Relaxed structures: I4/mmm In(101) on Im-3m Ir3Ge7(110)

11 cells of In(101) on 2 of Ir3Ge7(110), with [1-5-1] along [001]; the film is strained by +4.0% and −2.5% in the plane and −0.9% along its normal. The learned potential PET-MAD placed the film on the substrate, for up to three pairs of terminations. DFT then relaxed up to 6 Å on each side of the interface, with the rest of the substrate held and the rest of the film rigid, and the same atoms of each slab alone.

The interface (Ge56In55Ir24), relaxed in r2SCAN+rVV10:
135
Lattice="5.008 7.0824 0 -10.0161 7.0824 0 0 0 38.4" pbc="T T F"
Ge -6.131 4.335 6.98
Ge 1.381 4.335 6.98
Ge -6.377 9.805 6.989
Ge 1.135 9.805 6.989
Ge -0.813 2.28 8.448
Ge -4.926 7.09 8.448
Ge 2.586 7.09 8.448
Ge -3.317 9.362 8.448
Ge -1.696 4.811 8.453
Ge -7.606 7.074 8.453
Ge -0.094 7.074 8.453
Ge -4.2 11.893 8.453
Ir 1.677 2.371 8.708
Ir -4.181 4.712 8.707
Ir 3.331 4.712 8.707
Ir -0.827 9.453 8.708
Ge 1.211 4.452 10.027
Ge -6.224 9.709 10.028
Ge 1.288 9.709 10.028
Ge -1.293 11.535 10.027
Ge 0.82 1.162 10.641
Ge -3.327 5.92 10.642
Ge 4.185 5.92 10.642
Ge -1.684 8.244 10.641
Ir -1.69 1.194 10.702
Ir -8.328 5.891 10.709
Ir -0.816 5.891 10.709
Ir -4.194 8.277 10.702
Ge -1.253 3.543 11.536
Ge -6.26 7.085 11.538
Ge 1.252 7.085 11.538
Ge -3.757 10.626 11.536
Ir -3.306 2.338 12.629
Ir -6.71 4.745 12.629
Ir 0.802 4.745 12.629
Ir -5.81 9.42 12.629
Ge 1.666 2.356 12.66
Ge -4.17 4.727 12.66
Ge 3.342 4.727 12.66
Ge -0.838 9.438 12.66
Ge -1.252 0.885 13.18
Ge -8.764 6.197 13.18
Ge -1.252 6.197 13.18
Ge -3.756 7.968 13.18
Ir 0.808 1.148 14.719
Ge 0.01 3.533 14.709
Ge -2.494 3.55 14.704
Ge -5.844 5.917 14.706
Ir -3.312 5.943 14.713
Ge 1.669 5.905 14.703
Ir 4.2 5.943 14.694
Ir -1.702 8.22 14.717
Ge -6.692 8.27 14.702
Ge 0.823 8.259 14.696
Ge -5.003 10.626 14.696
Ge -2.505 10.621 14.7
Ge -1.232 0.874 16.204
Ge -8.794 6.218 16.214
Ge -1.281 6.201 16.246
Ge -3.743 7.947 16.25
Ir -5.767 9.378 16.729
Ir 1.724 9.403 16.741
Ge -0.808 9.507 16.746
Ge -6.721 11.723 16.717
Ge -4.221 4.683 16.753
Ir -6.758 4.78 16.753
Ir 0.752 4.769 16.754
Ge -8.326 9.464 16.857
Ge 1.252 7.074 17.795
Ge -3.801 10.64 17.818
Ge -1.206 3.499 17.878
Ge -6.345 7.153 17.891
Ir 3.376 8.193 18.627
Ir -3.445 13.023 18.65
Ir -0.886 5.924 18.724
Ir -4.149 8.25 18.731
Ge 4.077 5.828 18.781
Ge -3.367 5.904 18.771
Ge -1.658 8.269 18.753
Ge 0.805 1.174 18.943
In 1.191 9.755 19.632
In -6.265 4.467 19.668
In 1.432 4.662 19.706
In -5.831 10.068 20.106
In -1.851 4.54 20.976
In -5.239 6.975 20.956
In -0.033 7.287 21.048
In -2.864 9.402 21.053
In -4.088 12.434 21.219
In 3.204 7.855 21.274
In -8.373 9.197 21.347
In -4.568 5.234 23.358
In -0.543 9.193 23.411
In -6.012 10.94 23.358
In -2.558 2.734 23.52
In 0.34 3.579 23.488
In -1.613 6.173 23.53
In 1.848 6.288 23.53
In -6.839 7.757 23.536
In 0.079 0.128 23.558
In -3.857 8.515 23.671
In -2.583 11.63 23.68
In -0.072 1.716 26.219
In -2.349 4.291 26.219
In 0.838 4.935 26.219
In -7.812 6.223 26.219
In -4.625 6.867 26.219
In -1.438 7.51 26.219
In 1.749 8.154 26.219
In -6.902 9.442 26.219
In -3.715 10.086 26.219
In -0.528 10.73 26.219
In -5.991 12.661 26.219
In -3.718 2.982 28.814
In -0.531 3.626 28.814
In 2.656 4.27 28.814
In -5.994 5.558 28.814
In -2.807 6.202 28.814
In 0.38 6.845 28.814
In 3.567 7.489 28.814
In -8.271 8.133 28.814
In -5.084 8.777 28.814
In -1.897 9.421 28.814
In -4.173 11.996 28.814
In -1.906 2.311 31.493
In 1.281 2.955 31.493
In -4.182 4.886 31.493
In -0.995 5.53 31.493
In 2.191 6.174 31.493
In -6.459 7.462 31.493
In -3.272 8.106 31.493
In -0.085 8.75 31.493
In -5.548 10.681 31.493
In -2.361 11.325 31.493
In -4.638 13.901 31.493

The strained slab of I4/mmm In(101) alone (In55), relaxed in r2SCAN+rVV10:
55
Lattice="5.008 7.0824 0 -10.0161 7.0824 0 0 0 24" pbc="T T F"
In -4.239 3.488 6.755
In -1.052 4.128 6.757
In 2.132 4.774 6.756
In -6.519 6.058 6.754
In -3.331 6.705 6.756
In -0.144 7.349 6.758
In 3.044 7.993 6.755
In -8.79 8.638 6.755
In -5.602 9.278 6.755
In -2.417 9.924 6.757
In -4.7 12.502 6.756
In -0.106 0.136 9.387
In -2.381 2.708 9.388
In 0.807 3.354 9.388
In -4.659 5.285 9.387
In -1.473 5.928 9.387
In 1.715 6.572 9.388
In -6.934 7.859 9.386
In -3.747 8.505 9.389
In -0.56 9.15 9.388
In -6.023 11.079 9.386
In -2.839 11.725 9.387
In -0.512 1.991 11.998
In -2.789 4.566 11.998
In 0.398 5.21 11.998
In 3.585 5.854 11.998
In -8.252 6.498 11.998
In -5.065 7.141 11.998
In -1.878 7.785 11.998
In 1.309 8.429 11.998
In -7.341 9.717 11.998
In -4.154 10.361 11.998
In -0.968 11.005 11.998
In -4.158 3.257 14.594
In -0.971 3.901 14.594
In 2.216 4.545 14.594
In -6.434 5.832 14.594
In -3.247 6.476 14.594
In -0.06 7.12 14.594
In 3.127 7.764 14.594
In -8.71 8.408 14.594
In -5.524 9.052 14.594
In -2.337 9.696 14.594
In -4.613 12.271 14.594
In -2.346 2.586 17.272
In 0.841 3.23 17.272
In -4.622 5.161 17.272
In -1.435 5.805 17.272
In 1.752 6.449 17.272
In 4.939 7.093 17.272
In -6.899 7.737 17.272
In -3.712 8.381 17.272
In -0.525 9.025 17.272
In -5.988 10.956 17.272
In -2.801 11.6 17.272

The interface (Ge56In55Ir24), relaxed in r2SCAN+rVV10:
135
Lattice="5.008 7.0824 0 -10.0161 7.0824 0 0 0 38.4" pbc="T T F"
Ge -1.252 3.545 7.095
Ge -3.756 10.628 7.095
Ge -4.311 4.76 7.89
Ge 3.201 4.76 7.89
Ge -8.221 9.366 7.858
Ge -0.709 9.366 7.858
Ir -3.167 2.456 8.017
Ir 0.668 4.623 8.016
Ir -5.671 9.538 8.017
Ir -1.836 11.705 8.016
Ge -8.867 6.427 8.213
Ge -1.355 6.427 8.213
Ge -3.676 7.758 8.247
Ge 3.837 7.758 8.247
Ge -5.862 5.899 9.916
Ge 1.65 5.899 9.916
Ge -6.672 8.267 9.916
Ge 0.84 8.267 9.916
Ge -0.013 3.482 10.014
Ge -2.49 3.593 10.021
Ge -2.517 10.565 10.014
Ge -4.994 10.676 10.021
Ir 0.805 1.139 10.099
Ir -3.318 5.937 10.092
Ir 4.194 5.937 10.092
Ir -1.699 8.221 10.099
Ge -1.224 6.173 11.475
Ge -3.79 7.982 11.477
Ge 3.722 7.982 11.477
Ge -3.728 13.255 11.475
Ge -4.196 4.721 12.05
Ge 3.317 4.721 12.05
Ir -6.713 4.748 12.081
Ir 0.8 4.748 12.081
Ge -8.328 9.442 12.051
Ir -5.809 9.416 12.084
Ge -0.816 9.442 12.051
Ir 1.703 9.416 12.084
Ge -1.252 3.541 13.058
Ge -6.26 7.082 13.058
Ge 1.252 7.082 13.058
Ge -3.756 10.624 13.058
Ir -1.695 1.212 14.05
Ge -3.341 5.904 14.088
Ir -0.81 5.862 14.052
Ge -1.685 8.244 14.064
Ge -9.179 8.261 14.084
Ir -4.209 8.29 14.062
Ge -5.833 12.996 14.062
Ir -3.307 12.96 14.05
Ge -3.745 2.651 14.608
Ge 1.241 4.421 14.618
Ge -6.246 9.749 14.617
Ge -1.278 11.508 14.626
Ir 1.698 2.409 16.114
Ir -4.21 4.671 16.11
Ge -7.526 7.101 16.136
Ge -5.037 7.067 16.133
Ge 0.015 7.074 16.105
Ge 2.509 7.061 16.11
Ir -0.824 9.467 16.073
Ir -6.691 11.773 16.075
Ge -0.827 2.338 16.168
Ge -1.643 4.702 16.165
Ge -3.372 9.451 16.167
Ge -4.16 11.832 16.165
Ge -6.327 9.815 17.739
Ge 1.18 9.755 17.715
Ge 1.347 4.389 17.79
Ge -1.182 11.382 17.884
Ge -3.244 5.939 18.125
Ge -1.768 8.203 18.101
Ge 0.773 1.206 18.218
Ir -0.638 5.85 18.17
Ir -8.217 5.904 18.189
Ir -4.385 8.322 18.188
Ir 3.197 8.27 18.157
Ge -5.762 13.03 18.15
Ge 0.986 7.475 19.232
Ge -6.045 6.71 19.259
In -1.637 3.609 19.51
In -3.678 10.652 19.547
In 3.056 4.548 20.247
In -0.461 9.561 20.313
In -4.275 5.066 20.619
In 0.981 2.373 20.825
In -8.381 6.43 20.914
In 3.218 7.697 20.935
In -2.903 7.814 20.854
In -5.904 8.872 20.954
In 0.075 5.519 21.061
In -4.734 11.324 22.786
In -1.674 10.153 23.134
In 1.323 8.855 23.207
In -0.886 3.482 23.348
In 2.281 5.605 23.298
In -0.013 0.329 23.403
In -6.718 6.111 23.408
In -3.713 4.963 23.507
In -1.183 6.943 23.465
In -4.335 8.269 23.55
In -7.611 9.603 23.605
In -1.747 2.248 26.11
In -4.934 3.536 26.11
In 0.984 4.18 26.11
In -2.203 5.467 26.11
In 3.716 6.111 26.11
In -5.389 6.755 26.11
In 0.529 7.399 26.11
In -8.576 8.043 26.11
In -2.658 8.687 26.11
In -5.845 9.974 26.11
In -3.113 11.906 26.11
In 0.207 2.453 28.706
In -2.98 3.74 28.706
In 2.938 4.384 28.706
In -6.167 5.028 28.706
In -0.249 5.672 28.706
In -3.436 6.96 28.706
In 2.483 7.604 28.706
In -6.622 8.247 28.706
In -0.704 8.891 28.706
In -3.891 10.179 28.706
In -4.346 13.398 28.706
In -0.575 0.718 31.384
In -1.03 3.937 31.384
In -4.217 5.225 31.384
In 1.702 5.869 31.384
In -7.404 6.513 31.384
In -1.485 7.157 31.384
In -4.672 8.444 31.384
In 1.246 9.088 31.384
In -7.859 9.732 31.384
In -1.94 10.376 31.384
In -5.127 11.664 31.384

The interface (Ge56In55Ir24), relaxed in r2SCAN+rVV10:
135
Lattice="5.008 7.0824 0 -10.0161 7.0824 0 0 0 38.4" pbc="T T F"
Ge 0.786 1.124 7.073
Ge -3.304 5.966 7.067
Ge 4.208 5.966 7.067
Ge -1.718 8.207 7.073
Ir -0.914 5.951 7.39
Ir -4.11 8.215 7.388
Ir 3.402 8.215 7.388
Ir -3.418 13.033 7.39
Ge -1.263 3.543 7.932
Ge -6.267 7.082 7.931
Ge 1.245 7.082 7.931
Ge -3.767 10.625 7.932
Ge 1.718 2.435 9.044
Ge -4.228 4.65 9.041
Ge 3.284 4.65 9.041
Ge -0.786 9.517 9.044
Ir -3.275 2.315 9.211
Ir -6.748 4.773 9.21
Ir 0.764 4.773 9.21
Ir -5.779 9.397 9.211
Ge -1.274 6.206 9.726
Ge -3.741 7.951 9.724
Ge 3.771 7.951 9.724
Ge -3.778 13.289 9.726
Ir 0.801 1.136 11.25
Ge 0.002 3.528 11.185
Ge -2.509 3.552 11.19
Ge -5.831 5.902 11.19
Ge 1.681 5.902 11.19
Ir -1.703 8.219 11.25
Ge -6.693 8.261 11.188
Ge 0.819 8.261 11.188
Ge -5.013 10.635 11.19
Ge -2.502 10.611 11.185
Ir -3.309 5.947 11.252
Ir 4.203 5.947 11.252
Ge -1.252 0.885 12.752
Ge -8.764 6.197 12.752
Ge -1.252 6.197 12.752
Ge -3.756 7.968 12.752
Ge -4.194 4.704 13.227
Ge -0.834 9.458 13.248
Ir 0.799 4.747 13.318
Ir -5.8 9.414 13.332
Ir 1.706 9.413 13.298
Ge -8.334 9.452 13.252
Ge -6.683 11.791 13.254
Ir -1.719 11.837 13.319
Ge -1.247 3.543 14.293
Ge -6.26 7.085 14.314
Ge 1.259 7.082 14.298
Ge -3.755 10.63 14.308
Ge -3.326 5.915 15.213
Ir -1.687 1.198 15.262
Ge 0.841 1.193 15.295
Ir -8.325 5.896 15.301
Ir -0.803 5.899 15.276
Ge 4.169 5.907 15.283
Ir -4.186 8.287 15.304
Ge -1.658 8.274 15.291
Ge 1.242 4.456 15.848
Ge 1.274 9.714 15.786
Ge -1.286 11.527 15.834
Ge -6.23 9.733 15.865
Ir -4.185 4.657 17.148
Ir 3.314 4.702 17.285
Ir -8.3 9.502 17.285
Ir -0.771 9.503 17.265
Ge -0.837 2.363 17.359
Ge -1.75 4.812 17.373
Ge -4.892 6.992 17.394
Ge -7.487 7.141 17.381
Ge -0.053 7.132 17.395
Ge 2.557 7.117 17.428
Ge -3.247 9.41 17.404
Ge -4.216 11.822 17.388
Ge -3.637 2.801 18.904
Ge 1.402 4.312 19.055
Ge -5.732 4.38 19.129
Ge -6.481 9.934 19.134
In 0.651 1.285 19.622
In 3.945 5.873 19.787
In -4.291 8.174 19.84
In -3.046 12.671 19.826
In -0.919 5.736 19.914
In -1.265 8.755 19.961
In 1.538 7.463 20.571
In -3.784 5.219 20.919
In -1.456 2.856 21.004
In -6.786 7.736 21.518
In -3.335 10.383 21.718
In 2.101 3.488 21.751
In 3.854 5.963 22.908
In 0.406 5.535 23.009
In -1.659 7.833 23.14
In -0.595 10.78 23.275
In 0.258 1.622 23.424
In -4.572 6.87 23.413
In 1.719 8.35 23.384
In -2.273 4.242 23.537
In -7.991 5.85 23.477
In -5.577 10.026 23.561
In -3.58 2.618 26.009
In -0.393 3.261 26.009
In -5.856 5.193 26.009
In -2.669 5.837 26.009
In 0.518 6.481 26.009
In 3.705 7.125 26.009
In -8.132 7.768 26.009
In -4.946 8.412 26.009
In -1.759 9.056 26.009
In -7.222 10.988 26.009
In -4.035 11.632 26.009
In -1.762 1.952 28.604
In 1.425 2.596 28.604
In -4.038 4.528 28.604
In -0.851 5.172 28.604
In 2.336 5.816 28.604
In -6.314 7.103 28.604
In -3.128 7.747 28.604
In 0.059 8.391 28.604
In -5.404 10.323 28.604
In -2.217 10.966 28.604
In -4.493 13.542 28.604
In 0.05 1.281 31.282
In -2.226 3.857 31.282
In 0.961 4.501 31.282
In -7.69 5.788 31.282
In -4.503 6.432 31.282
In -1.316 7.076 31.282
In 1.871 7.72 31.282
In -6.779 9.008 31.282
In -3.592 9.652 31.282
In -0.405 10.295 31.282
In -5.869 12.227 31.282
